Relaxed point defects in HgBeSe2 (I-42d)

Each is one defect in a periodic cell, named by the atoms that it adds and removes. Nearby atoms may have rearranged, and its site needn't be the most stable one. Unless it was free, the lattice is the bulk crystal's, which may come from another functional.

One Se vacancy (Be16Hg16Se31), relaxed in r2SCANh:
63
Lattice="-11.4515 0 0 0 -11.4515 0 5.7257 5.7257 10.8509" pbc="T T T"
Hg -5.688 -11.388 0.017
Be -8.618 -2.82 0.03
Be -2.853 -2.821 0.015
Hg -0.094 -5.726 0.136
Hg -10.932 -11.011 0.438
Se -7.501 -7.215 1.324
Se -1.735 -1.346 1.275
Se -3.902 -10.02 1.356
Se -1.735 -7.243 1.438
Se -9.674 -4.294 1.356
Se -3.937 -4.294 1.356
Se -7.501 -1.374 1.389
Hg 0.52 -9.029 2.275
Hg -0.094 -2.863 2.577
Hg -5.688 -8.652 2.696
Be -8.618 -5.768 2.682
Be -2.853 -5.767 2.698
Hg -5.679 -2.869 2.749
Be -2.81 -0.04 2.726
Be -8.359 -0.337 3.074
Se 1.363 -6.971 3.891
Se -7.183 -4.669 4.035
Se -1.431 -4.654 4.047
Se -1.352 1.082 4.007
Se -4.32 -6.829 4.053
Se -4.286 -1.06 4.097
Se 1.389 -1.14 4.091
Se -7.182 1.126 4.145
Hg -2.807 -8.639 5.266
Be -0.018 -5.8 5.351
Be -5.751 -5.734 5.409
Hg -2.832 -2.865 5.399
Be -0.022 0.019 5.442
Hg 2.779 -8.483 5.526
Hg 2.85 -2.922 5.468
Be -5.705 0.037 5.482
Se -4.65 -4.289 6.742
Se -1.105 -7.183 6.754
Se -6.83 -7.131 6.81
Se 1.101 -4.388 6.758
Se -6.817 -1.435 6.768
Se -1.091 -1.428 6.795
Se 1.076 1.426 6.822
Se -4.624 1.525 6.805
Hg -2.947 -5.831 8.038
Be -5.748 -2.882 8.122
Be 0.021 -2.9 8.082
Hg -2.875 0.059 8.096
Hg 2.893 0.002 8.165
Be -5.743 2.938 8.213
Be -0.026 2.871 8.154
Hg 2.919 -5.675 8.298
Se -1.457 -3.988 9.419
Se 1.44 -1.803 9.466
Se -4.337 -1.723 9.473
Se -1.457 1.806 9.529
Se 4.294 1.791 9.517
Se 1.406 3.966 9.511
Se 4.374 -3.945 9.557
Se -4.363 4.108 9.673
Be -2.633 -2.526 10.49
Be 2.915 -2.823 10.837
Hg 0.047 0.007 10.815
